Relaxed structures from a DFT study of H on N's site in GaAl7N8 (Cm)

They can include metastable forms and reference structures, such as a clean host or a free molecule. Learned potentials proposed many of the starting structures, and made any amorphous part.

A periodic cell (Al28Ga4HN31, charge -2), relaxed in r2SCAN:
64
Lattice="-5.0094 -6.2314 -5.3961 5.0094 -6.2314 5.3961 -5.0098 -6.2314 5.3975" pbc="T T T"
Al -5.007 -7.792 -2.729
N -4.403 -9.38 -1.893
Al -7.52 -9.4 -1.786
Al -2.516 -9.378 -1.839
Al -2.495 -6.251 -1.809
N -4.4 -6.249 -1.818
Al -2.454 -3.164 -1.786
N -1.999 -9.341 -0.067
N -6.89 -12.467 0.009
Ga -0.079 -12.234 -0.027
N -6.929 -9.399 -0.002
Ga -4.98 -9.397 -0.022
Al -4.994 -6.251 -0.019
N -1.954 -6.265 0.005
N -1.882 -3.16 0.026
Al -0.054 -9.518 0.075
N -4.352 -10.971 0.908
Al -2.424 -10.956 0.863
N -4.405 -7.787 0.901
Al -2.513 -7.83 0.891
N 0.655 -7.831 0.853
Al -2.502 -4.709 0.908
N 0.619 -4.652 0.9
N 0.591 -1.536 0.884
Al -7.519 -10.918 1.043
H -0.423 -9.66 1.631
Al 0.149 -10.852 2.556
Al 0.011 -7.922 2.631
Al -5.01 -14.068 2.733
N -1.896 -14.082 2.703
N -6.913 -14.046 2.689
N -1.884 -10.985 2.704
Al -4.91 -10.949 2.704
Al -4.99 -7.829 2.69
N -1.892 -7.839 2.688
N -1.9 -4.713 2.697
Al -0.008 -4.72 2.675
N -6.756 -10.948 2.804
N -4.359 -6.293 3.513
N 0.557 -6.295 3.545
N -4.412 -15.627 3.625
N -4.347 -12.519 3.56
Al -2.458 -12.515 3.591
N -4.37 -9.372 3.592
Al -2.47 -9.407 3.572
Al -2.478 -6.277 3.605
Al 2.458 -6.302 3.561
N 0.682 -9.36 3.658
N 2.907 -6.348 5.345
Ga -5.003 -12.494 5.378
N -1.884 -12.496 5.397
N -1.971 -9.366 5.4
Ga -0.013 -9.377 5.425
Al -4.991 -9.331 5.385
Al 0.036 -6.271 5.391
Al -2.488 -14.074 6.282
N 0.612 -10.972 6.335
Al -2.499 -10.943 6.288
Al 2.484 -7.852 6.305
Al -2.526 -7.769 6.285
N 0.589 -7.803 6.359
N -1.882 -14.07 8.08
N -1.909 -10.957 8.085
Al 0.003 -10.957 8.131

A periodic cell (Al28Ga4HN31, charge -2), relaxed in r2SCAN:
64
Lattice="-5.0094 -6.2314 -5.3961 5.0094 -6.2314 5.3961 -5.0098 -6.2314 5.3975" pbc="T T T"
Al -5.015 -7.767 -2.708
N -4.366 -9.339 -1.866
Al -2.468 -9.351 -1.781
N -4.419 -6.214 -1.802
Al -2.517 -6.218 -1.796
Al -2.51 -3.128 -1.795
H -8.665 -10.829 -0.294
N -6.882 -12.453 0.049
Al -4.974 -12.463 0.019
Ga -0.15 -12.269 -0.013
N -1.906 -9.35 0.019
N -6.855 -9.275 0
Ga -4.95 -9.34 -0.009
Ga -0.007 -6.262 0.004
N -1.962 -6.234 0.013
N -1.916 -3.138 0.018
Al -0.008 -3.079 -0.002
N -4.36 -10.929 0.932
Al -2.429 -10.946 0.891
Al -7.534 -10.814 0.925
N 0.601 -7.868 0.912
Al -2.483 -7.804 0.921
N -4.373 -7.748 0.913
Al -2.518 -4.682 0.927
N 0.591 -4.633 0.92
N 0.577 -1.517 0.9
Al 0.079 -10.848 2.598
N -6.931 -14.008 2.719
Al -5.033 -14.019 2.736
N -1.908 -14.037 2.714
N -6.851 -10.911 2.748
Al -4.975 -10.91 2.707
N -1.89 -10.899 2.722
Al -5.016 -7.809 2.681
N -1.906 -7.786 2.726
Al -0.012 -7.81 2.699
N -1.917 -4.666 2.72
Al -0.022 -4.663 2.701
N -4.407 -6.291 3.501
N -4.449 -15.559 3.589
Al -2.547 -15.596 3.65
N -4.372 -12.465 3.57
Al -2.473 -12.461 3.6
N -4.414 -9.349 3.6
Al -2.509 -9.347 3.601
N 0.607 -9.316 3.637
Al 2.447 -6.263 3.572
N 0.55 -6.228 3.569
Al -2.531 -6.213 3.657
N -1.911 -12.451 5.415
Al 0.002 -12.457 5.399
N -1.997 -9.333 5.422
Ga -0.041 -9.346 5.436
N 2.85 -6.338 5.357
Al -4.921 -15.869 5.486
Al -2.514 -14.031 6.302
Al -2.525 -10.901 6.315
N 0.596 -10.94 6.335
Al 2.453 -7.838 6.322
Al -2.534 -7.743 6.314
N 0.567 -7.775 6.365
N -1.912 -14.038 8.09
N -1.917 -10.925 8.105
Al -0.006 -10.926 8.14

A periodic cell (Al28Ga4HN31, charge -3, atomic moments summing to 0.4 μB), relaxed in r2SCAN:
64
Lattice="-5.0094 -6.2314 -5.3961 5.0094 -6.2314 5.3961 -5.0098 -6.2314 5.3975" pbc="T T T"
H -3.611 -5.764 -3.74
Al -5.009 -7.765 -2.696
Al -2.56 -6.187 -1.854
N -4.363 -9.35 -1.848
Al -2.462 -9.341 -1.774
Al -2.502 -3.127 -1.797
N -4.464 -6.229 -1.726
Al -4.958 -12.463 0.017
N -6.846 -12.449 -0.01
Ga -4.965 -9.361 0.008
N -6.884 -9.326 -0.004
N -1.891 -9.348 0.015
N -1.977 -6.229 -0.009
Ga -0.02 -6.235 -0.003
N -1.918 -3.138 0.02
Al -0.01 -3.109 0.003
Ga -0.026 -12.259 0.083
Al 0.117 -9.565 0.19
N -4.33 -10.937 0.934
Al -2.388 -10.941 0.918
N -4.375 -7.769 0.938
Al -2.479 -7.806 0.908
N 0.603 -7.781 0.912
Al -2.522 -4.682 0.916
N 0.601 -4.638 0.923
N 0.564 -1.617 0.912
Al -7.627 -10.87 0.966
Al 0.085 -10.862 2.543
N -6.915 -14.005 2.724
N -1.903 -14.04 2.725
Al -4.946 -10.906 2.71
Al -5 -7.805 2.711
N -1.887 -7.796 2.712
Al 0.01 -7.831 2.693
N -1.897 -4.669 2.704
Al 0 -4.672 2.703
Al -5.015 -14.027 2.756
N -6.798 -10.874 2.772
N -1.914 -10.903 2.765
N -4.37 -6.278 3.516
N -4.417 -15.579 3.633
Al -2.522 -15.595 3.636
N -4.36 -12.468 3.578
Al -2.46 -12.467 3.628
N -4.393 -9.344 3.615
Al -2.494 -9.344 3.622
Al 2.477 -6.258 3.589
Al -2.492 -6.23 3.627
N 0.579 -6.238 3.572
N 0.616 -9.335 3.656
N -1.911 -12.463 5.448
Al -0.006 -12.465 5.444
N -1.986 -9.319 5.445
N 2.907 -6.316 5.366
Ga -0.034 -9.34 5.453
Al -2.523 -14.055 6.312
Al -2.515 -10.897 6.325
Al 2.487 -7.82 6.322
Al -2.559 -7.695 6.324
N 0.597 -10.937 6.367
N 0.595 -7.766 6.381
N -1.896 -14.032 8.099
N -1.901 -10.917 8.119
Al 0.011 -10.923 8.169

A periodic cell (Al28Ga4HN31, charge -3, atomic moments summing to 0.5 μB), relaxed in r2SCAN:
64
Lattice="-5.0094 -6.2314 -5.3961 5.0094 -6.2314 5.3961 -5.0098 -6.2314 5.3975" pbc="T T T"
Al -4.994 -7.776 -2.729
N -4.388 -9.378 -1.888
Al -7.514 -9.386 -1.779
Al -2.501 -9.367 -1.825
Al -2.504 -6.239 -1.807
Al -2.462 -3.172 -1.788
N -4.397 -6.277 -1.748
N -1.978 -9.325 -0.059
N -6.868 -12.469 0.011
N -6.879 -9.366 -0.011
Ga -4.947 -9.384 -0.011
Al -4.99 -6.258 0.024
N -1.948 -6.252 0.013
N -1.885 -3.161 0.03
Ga -0.044 -12.16 0.123
Al 0.02 -9.539 0.065
N -4.326 -10.963 0.914
Al -2.368 -10.953 0.882
N -4.388 -7.782 0.944
Al -2.499 -7.825 0.902
N 0.663 -7.818 0.861
Al -2.503 -4.704 0.923
N 0.623 -4.66 0.907
N 0.617 -1.588 0.896
Al -7.575 -10.895 0.988
H -0.398 -9.685 1.622
Al 0.099 -10.938 2.531
Al 0.017 -7.941 2.634
N -1.888 -14.067 2.705
N -6.909 -14.033 2.695
Al -5.011 -14.049 2.719
Al -4.916 -10.938 2.697
Al -4.988 -7.816 2.728
N -1.886 -7.839 2.702
N -1.89 -4.706 2.707
Al 0.002 -4.718 2.683
N -1.931 -10.966 2.756
N -6.773 -10.94 2.779
N 0.562 -6.299 3.539
N -4.399 -15.584 3.582
N -4.357 -12.509 3.562
Al -2.466 -12.509 3.609
N -4.384 -9.37 3.608
Al -2.483 -9.397 3.599
N 0.675 -9.399 3.648
N -4.355 -6.29 3.56
Al -2.48 -6.27 3.621
Al 2.466 -6.298 3.574
N 2.885 -6.349 5.347
Ga -5.001 -12.495 5.384
N -1.882 -12.493 5.418
N -1.955 -9.366 5.417
Ga 0.001 -9.389 5.427
Al -4.989 -9.339 5.401
Al 0.061 -6.259 5.389
Al -2.48 -14.075 6.292
Al -2.493 -10.937 6.304
Al -2.517 -7.768 6.293
N 0.59 -7.8 6.348
Al 2.487 -7.843 6.307
N 0.615 -10.974 6.367
N -1.881 -14.069 8.091
N -1.901 -10.952 8.1
Al 0.015 -10.951 8.178

A periodic cell (Al56Ga8HN63, charge +2), relaxed in r2SCAN:
128
Lattice="-10.0192 -6.2314 0.0014 10.0192 -6.2314 -0.0014 -0.0004 -6.2314 10.7936" pbc="T T T"
N -1.9 -9.354 0.005
N -1.976 -6.232 0
N 3.097 -6.236 0.002
Al 5 -6.223 -0.001
N 8.069 -6.218 0.003
N -1.916 -3.113 0.007
Al -0.005 -3.135 0.002
Al -2.521 -10.897 0.911
H 0.488 -10.892 0.915
Al 2.951 -10.914 0.904
Al -7.502 -7.797 0.915
N -4.396 -7.773 0.928
Al -2.512 -7.788 0.921
N 0.611 -7.832 0.928
Al 2.508 -7.778 0.914
Al 7.508 -7.796 0.918
N 5.622 -7.742 0.926
N -4.46 -4.705 0.923
Al -2.523 -4.669 0.909
Al 2.505 -4.679 0.907
N 5.623 -4.706 0.924
N 0.608 -4.643 0.93
N 0.616 -1.576 0.928
N -1.893 -10.901 2.694
N 3.122 -10.911 2.719
N -6.91 -7.787 2.701
Al -5.009 -7.793 2.709
N -1.901 -7.796 2.702
Al -0.009 -7.783 2.707
N 3.108 -7.787 2.698
Al 5.007 -7.782 2.708
N 8.118 -7.79 2.7
Al 10.009 -7.798 2.709
Al -4.963 -4.677 2.748
N -1.919 -4.67 2.697
Al -0.012 -4.673 2.706
N 3.104 -4.678 2.698
Al 5 -4.675 2.703
Al -0.058 -10.904 2.871
N 0.635 -9.348 3.542
Al -2.504 -12.474 3.606
N 0.601 -12.464 3.587
Al 2.509 -12.476 3.6
Al -7.499 -9.352 3.602
N -4.419 -9.352 3.597
Al -2.527 -9.334 3.602
Al 2.533 -9.336 3.603
N 5.606 -9.338 3.602
Al 7.51 -9.345 3.602
N -4.379 -6.242 3.569
Al -2.484 -6.234 3.607
N 0.588 -6.233 3.593
Al 2.495 -6.229 3.597
N 5.633 -6.228 3.558
N 0.621 -3.115 3.555
N -1.896 -12.462 5.395
Al 0.006 -12.47 5.416
N 3.053 -12.462 5.393
Ga 5.008 -12.466 5.406
N -6.912 -9.347 5.399
Al -5.007 -9.348 5.4
N -1.949 -9.347 5.392
Ga -0.002 -9.339 5.415
N 3.109 -9.349 5.396
Al 5.016 -9.344 5.405
N 8.064 -9.347 5.397
N -1.9 -6.231 5.402
Al 0.004 -6.226 5.396
N 3.053 -6.232 5.394
Ga 5.005 -6.229 5.397
Ga -0.005 -3.121 5.394
Al -2.501 -14.018 6.302
N 0.622 -13.995 6.315
Al 2.517 -14.025 6.302
Al -7.506 -10.902 6.3
N -4.391 -10.872 6.317
Al -2.501 -10.908 6.302
N 0.614 -10.936 6.317
Al 2.51 -10.902 6.303
N 5.623 -10.872 6.321
Al 7.515 -10.908 6.299
N -4.391 -7.823 6.321
Al -2.5 -7.784 6.302
N 0.622 -7.75 6.316
Al 2.517 -7.793 6.3
N 5.627 -7.82 6.318
N 0.618 -4.705 6.323
N -1.894 -14.023 8.1
Al 0.001 -14.009 8.079
N 3.11 -14.026 8.101
N -6.904 -10.901 8.099
Al -5.002 -10.904 8.088
N -1.896 -10.907 8.097
Al 0.002 -10.905 8.097
N 3.106 -10.902 8.099
Al 5.004 -10.905 8.095
N 8.119 -10.909 8.099
Al 10.009 -10.902 8.082
Al -5.009 -7.787 8.091
N -1.891 -7.778 8.1
Al 0.004 -7.796 8.082
N 3.111 -7.794 8.099
Al 5.011 -7.794 8.088
N -4.38 -9.345 8.946
Al -2.507 -15.582 8.977
N 0.597 -15.586 8.995
Al 2.505 -15.582 8.975
Al -7.48 -12.462 8.979
N -4.412 -12.466 8.983
Al -2.51 -12.464 8.979
N 0.616 -12.466 8.961
Al 2.516 -12.463 8.992
N 5.597 -12.463 8.999
Al 7.49 -12.459 8.972
Al -2.482 -9.344 8.986
N 0.583 -9.342 9.001
Al 2.492 -9.349 8.987
N 5.627 -9.348 8.958
N 0.636 -6.215 8.964
Al -0.06 -15.433 10.705
Ga -0.06 -6.368 10.708
N 3.046 -15.571 10.786
N -6.897 -12.485 10.785
Al -4.959 -12.502 10.771
Ga -0.018 -12.442 10.789
Ga 4.995 -9.357 10.789
Ga -4.971 -9.305 10.766
N 3.043 -9.348 10.791

A periodic cell (Al56Ga8HN63), relaxed in r2SCAN:
128
Lattice="-10.0192 -6.2314 0.0014 10.0192 -6.2314 -0.0014 -0.0004 -6.2314 10.7936" pbc="T T T"
Ga -0.064 -12.262 0.024
Ga -0.003 -6.258 0.002
N -6.926 -6.194 0.038
Al -4.999 -6.233 0.011
N -1.957 -6.239 0
N 3.1 -6.242 0.012
Al 5.021 -6.236 0.003
N -1.905 -3.124 0
N 3.042 -3.103 0.008
Ga 5 -3.117 0.004
Al -2.495 -10.925 0.881
N 0.598 -7.898 0.909
Al -7.539 -7.768 0.915
N -4.398 -7.756 0.926
Al -2.505 -7.795 0.908
Al 2.501 -7.807 0.91
N 5.618 -7.766 0.931
Al 7.516 -7.8 0.896
N -4.391 -4.706 0.936
Al -2.487 -4.674 0.905
Al 2.506 -4.677 0.908
N 5.619 -4.703 0.924
N 0.61 -4.647 0.915
N 0.595 -1.532 0.894
Al 2.72 -10.86 1.009
H 1.282 -10.255 1.585
N -1.858 -10.894 2.678
Al 0.047 -10.876 2.701
Al -10.007 -7.771 2.67
N -6.898 -7.787 2.705
Al -4.997 -7.792 2.706
N -1.887 -7.802 2.697
Al 0.009 -7.805 2.704
N 3.111 -7.799 2.706
Al 5.017 -7.793 2.705
N 8.134 -7.785 2.692
Al -4.917 -4.681 2.75
N -1.896 -4.671 2.705
Al 0.007 -4.669 2.695
N 3.112 -4.681 2.704
Al 5.011 -4.679 2.696
N 3.236 -10.924 2.797
N 0.627 -3.103 3.545
Al -2.474 -12.458 3.583
Al 2.544 -12.468 3.614
N 0.633 -12.438 3.563
N -4.409 -9.356 3.595
Al -2.503 -9.352 3.589
Al 2.534 -9.357 3.619
Al -7.496 -9.348 3.596
N 0.626 -9.335 3.61
N 5.635 -9.331 3.616
Al 7.532 -9.334 3.595
N -4.345 -6.256 3.58
Al -2.46 -6.244 3.605
N 0.594 -6.235 3.588
Al 2.499 -6.236 3.594
N 5.646 -6.23 3.555
N -1.888 -12.462 5.385
Al 0.02 -12.453 5.383
N 3.064 -12.469 5.417
N -6.908 -9.351 5.399
Al -4.999 -9.354 5.397
N -1.961 -9.352 5.395
Ga -0.009 -9.34 5.428
N 3.115 -9.343 5.421
Al 5.023 -9.341 5.408
N 8.073 -9.346 5.396
Ga -5.001 -6.238 5.407
N -1.892 -6.237 5.404
Al 0.013 -6.235 5.399
N 3.055 -6.235 5.395
Ga 5.011 -6.234 5.391
Ga 0.004 -3.112 5.386
Al -2.494 -14.014 6.299
N 0.619 -13.983 6.308
Al 2.513 -14.031 6.308
Al -7.508 -10.905 6.305
N -4.394 -10.88 6.323
Al -2.5 -10.914 6.3
N 0.618 -10.94 6.325
Al 2.511 -10.902 6.314
N 5.627 -10.872 6.322
Al 7.522 -10.91 6.298
N -4.394 -7.831 6.322
Al -2.501 -7.792 6.304
N 0.617 -7.752 6.334
Al 2.508 -7.788 6.32
N 5.631 -7.814 6.329
N 0.618 -4.702 6.308
Al -5.014 -14.02 8.106
N -1.895 -14.02 8.095
Al 0.005 -14.021 8.091
N 3.108 -14.035 8.101
N -6.905 -10.907 8.101
Al -5.006 -10.91 8.101
N -1.895 -10.921 8.094
Al 0.006 -10.913 8.105
N 3.104 -10.901 8.108
Al 5.002 -10.905 8.098
N 8.112 -10.914 8.092
Al -5.012 -7.799 8.096
N -1.903 -7.795 8.091
Al -0.004 -7.783 8.114
N 3.107 -7.782 8.119
Al -0.004 -4.692 8.087
N 0.613 -6.233 8.948
Al -2.506 -15.583 8.978
N 0.599 -15.592 8.979
Al 2.502 -15.59 8.988
Al -7.526 -12.451 9.013
N -4.42 -12.465 9.006
Al -2.512 -12.469 8.992
N 0.626 -12.474 8.961
Al 2.523 -12.471 8.999
N 5.578 -12.468 8.982
Al 7.484 -12.477 8.974
N -4.376 -9.353 8.952
Al -2.479 -9.354 8.988
N 0.588 -9.351 8.993
Al 2.49 -9.343 8.998
N 5.622 -9.348 8.957
Al -0.048 -15.659 10.746
N -1.938 -15.576 10.783
N 3.079 -15.58 10.781
N 7.977 -12.498 10.76
Ga -4.979 -9.341 10.784
Al 0.004 -9.321 10.792

A periodic cell (Al56Ga8HN63, charge -2), relaxed in r2SCAN:
128
Lattice="-10.0192 -6.2314 0.0014 10.0192 -6.2314 -0.0014 -0.0004 -6.2314 10.7936" pbc="T T T"
Ga -4.972 -9.36 0.015
N -1.947 -6.22 0.002
Ga 0.011 -6.231 0.007
N 3.135 -6.248 0.01
Al 5.059 -6.233 0.017
Ga -4.97 -3.119 0.002
N -1.882 -3.118 0.004
Al 0.026 -3.099 0.004
N 3.079 -3.13 0
Ga 0.164 -12.241 0.131
Al -0.053 -9.469 0.232
Al 2.528 -10.956 0.878
Al -2.365 -10.889 0.928
Al -7.499 -7.783 0.897
N -4.379 -7.759 0.947
Al -2.496 -7.785 0.914
N 0.618 -7.779 0.925
Al 2.504 -7.827 0.9
N 5.652 -7.768 0.938
Al 7.556 -7.774 0.901
N -4.353 -4.713 0.927
Al -2.47 -4.664 0.911
Al 2.528 -4.689 0.907
N 5.668 -4.71 0.933
N 0.631 -4.634 0.926
N 0.637 -1.607 0.92
H 1.214 -10.009 1.442
Al -0.089 -10.768 2.542
Al 0.019 -13.99 2.674
Al -4.971 -10.915 2.702
N 3.178 -10.933 2.712
N -6.904 -7.785 2.705
Al -5.009 -7.783 2.709
N -1.899 -7.794 2.718
Al 0.007 -7.817 2.7
N 3.111 -7.808 2.702
Al 5.009 -7.807 2.7
N 8.133 -7.793 2.712
Al -4.974 -4.686 2.704
N -1.877 -4.67 2.711
Al 0.026 -4.664 2.704
N 3.128 -4.686 2.707
N -2.005 -10.906 2.803
N 0.578 -12.39 3.532
Al -2.509 -12.477 3.621
Al 2.482 -12.446 3.564
Al 2.502 -9.383 3.574
N 5.624 -9.355 3.603
Al -7.486 -9.349 3.596
N -4.442 -9.336 3.619
Al -2.54 -9.339 3.625
N 0.615 -9.333 3.629
Al 7.525 -9.345 3.594
N 5.612 -6.26 3.577
N -4.358 -6.239 3.573
Al -2.466 -6.234 3.607
N 0.595 -6.229 3.609
Al 2.5 -6.247 3.589
N 0.634 -3.097 3.569
Ga 0.004 -15.577 5.404
N -1.902 -12.474 5.415
N 3.04 -12.473 5.386
Al 0.006 -12.448 5.364
N -6.918 -9.356 5.41
Al -5.015 -9.35 5.412
N 3.112 -9.358 5.394
Al 5.015 -9.355 5.395
N 8.066 -9.354 5.401
N -1.973 -9.34 5.426
Ga -0.015 -9.347 5.42
Ga -5.021 -6.236 5.392
N -1.896 -6.234 5.413
Al 0.015 -6.234 5.415
N 3.043 -6.24 5.402
Ga 4.996 -6.243 5.405
Al -2.49 -14.024 6.312
N 0.609 -13.983 6.33
Al 2.501 -14.029 6.309
Al -7.518 -10.91 6.319
N -4.396 -10.881 6.324
Al -2.5 -10.914 6.31
N 0.615 -10.946 6.325
Al 2.506 -10.909 6.299
N 5.626 -10.881 6.319
Al 7.524 -10.913 6.315
N -4.403 -7.821 6.329
Al -2.504 -7.782 6.324
N 0.611 -7.76 6.34
Al 2.499 -7.807 6.305
N 5.631 -7.832 6.322
N 0.61 -4.699 6.343
Al 0.009 -17.154 8.15
Al 0.016 -14.054 8.145
N -1.882 -14.025 8.094
N 3.108 -14.045 8.102
N -6.893 -10.912 8.102
Al -4.996 -10.911 8.107
N -1.881 -10.915 8.1
Al 0.019 -10.922 8.102
N 3.113 -10.917 8.095
Al 5.014 -10.916 8.099
N 8.121 -10.911 8.102
Al -5.007 -7.801 8.111
N -1.892 -7.789 8.104
Al 0.009 -7.785 8.125
N 3.12 -7.805 8.09
Al 5.014 -7.797 8.101
N -4.355 -9.356 8.95
N 5.624 -9.356 8.944
N 0.641 -6.253 8.942
Al -2.496 -15.576 8.992
Al 2.49 -15.605 9.023
Al -7.498 -12.475 9.008
N -4.379 -12.471 8.98
Al -2.484 -12.472 8.992
N 0.638 -12.474 8.961
Al 2.535 -12.479 9.008
N 5.606 -12.472 8.991
Al 7.529 -12.468 9.021
N 0.607 -9.363 8.992
Al 2.513 -9.355 8.996
Al -2.465 -9.35 8.998
N 0.589 -15.614 9.092
N 3.128 -15.59 10.774
N -1.982 -15.521 10.761
N -6.804 -12.516 10.764
Al -4.945 -12.478 10.79
N 8.066 -12.48 10.787

A periodic cell (Al56Ga8HN63, charge -1, atomic moments summing to 0.4 μB), relaxed in r2SCAN:
128
Lattice="-10.0192 -6.2314 0.0014 10.0192 -6.2314 -0.0014 -0.0004 -6.2314 10.7936" pbc="T T T"
N 3.117 -6.239 0.007
Al 5.032 -6.237 0.003
N -1.898 -3.123 -0.001
N 3.056 -3.119 0
Ga 5.014 -3.123 0.004
Ga 0.043 -12.28 0.096
Al -0.028 -9.437 0.136
Al -2.458 -10.911 0.903
Al 2.594 -10.904 0.924
Al -7.521 -7.779 0.902
N -4.391 -7.76 0.931
Al -2.501 -7.79 0.911
N 0.608 -7.799 0.918
Al 2.5 -7.808 0.901
N 5.631 -7.766 0.93
Al 7.531 -7.793 0.9
N -4.374 -4.711 0.926
Al -2.483 -4.672 0.907
Al 2.509 -4.682 0.905
N 5.632 -4.71 0.925
N 0.616 -4.634 0.921
N 0.615 -1.588 0.909
H 1.219 -10.035 1.453
Al -0.025 -10.819 2.581
Al 0.011 -13.997 2.672
Al -4.999 -10.91 2.699
N -1.941 -10.903 2.732
N 3.177 -10.927 2.733
N -6.906 -7.787 2.702
Al -5.008 -7.788 2.703
N -1.896 -7.794 2.707
Al 0.006 -7.8 2.7
N 3.108 -7.799 2.699
Al 5.009 -7.801 2.7
N 8.128 -7.792 2.701
Al -4.966 -4.683 2.714
N -1.888 -4.669 2.705
Al 0.014 -4.663 2.7
N 3.114 -4.684 2.701
N 0.593 -12.405 3.539
Al -2.496 -12.469 3.599
Al 2.499 -12.458 3.581
Al 2.509 -9.365 3.587
Al -7.495 -9.349 3.594
N -4.428 -9.346 3.605
Al -2.523 -9.345 3.601
N 0.613 -9.336 3.608
N 5.62 -9.348 3.603
Al 7.521 -9.342 3.594
N -4.364 -6.244 3.569
Al -2.472 -6.235 3.602
N 0.588 -6.226 3.604
Al 2.493 -6.24 3.588
N 5.623 -6.243 3.562
N 0.627 -3.097 3.56
N -1.901 -12.468 5.397
N 3.042 -12.47 5.393
Al 0.007 -12.449 5.371
N -6.917 -9.353 5.402
Al -5.011 -9.352 5.402
Al 5.014 -9.351 5.397
N 8.066 -9.35 5.398
Ga -10.019 -9.346 5.398
N -1.971 -9.348 5.405
Ga -0.015 -9.345 5.416
N 3.107 -9.35 5.399
Ga -5.019 -6.235 5.394
N -1.899 -6.233 5.407
Al 0.008 -6.231 5.41
N 3.045 -6.237 5.394
Ga 4.999 -6.239 5.396
Al -2.495 -14.02 6.306
N 0.608 -13.984 6.323
Al 2.502 -14.029 6.303
Al -7.516 -10.907 6.309
N -4.398 -10.88 6.32
Al -2.503 -10.915 6.303
N 0.614 -10.943 6.321
Al 2.506 -10.904 6.302
N 5.623 -10.878 6.317
Al 7.519 -10.91 6.307
N -4.403 -7.824 6.321
Al -2.507 -7.788 6.309
N 0.608 -7.756 6.336
Al 2.499 -7.798 6.306
N 5.626 -7.825 6.321
N 0.609 -4.699 6.337
Al 0.003 -17.153 8.133
N -1.891 -14.027 8.097
Al 0.009 -14.04 8.127
N 3.103 -14.036 8.096
N -6.905 -10.909 8.099
Al -5.007 -10.911 8.1
N -1.893 -10.917 8.095
Al 0.007 -10.92 8.098
N 3.108 -10.907 8.097
Al 5.008 -10.91 8.096
N 8.119 -10.914 8.098
Al -5.013 -7.799 8.1
N -1.901 -7.792 8.094
Al 0 -7.787 8.12
N 3.111 -7.797 8.098
Al 5.008 -7.794 8.099
N -4.369 -9.355 8.946
Al -2.496 -15.583 8.992
Al 2.496 -15.593 9.002
Al -7.509 -12.467 9.006
N -4.401 -12.468 8.987
Al -2.5 -12.471 8.989
N 0.634 -12.471 8.957
Al 2.529 -12.471 9.001
N 5.594 -12.471 8.983
Al 7.507 -12.473 8.996
Al -2.476 -9.352 8.991
N 0.594 -9.361 8.989
Al 2.497 -9.35 8.994
N 5.625 -9.352 8.95
N 0.626 -6.247 8.958
N 0.592 -15.605 9.066
N -1.95 -15.558 10.783
N 3.104 -15.578 10.771
N -6.867 -12.474 10.792
Al -4.975 -12.47 10.792
N -1.954 -12.462 10.791
Ga 0.002 -12.461 10.793
N 8.023 -12.488 10.777
Ga -4.978 -9.349 10.786
Al 0.01 -9.331 10.792
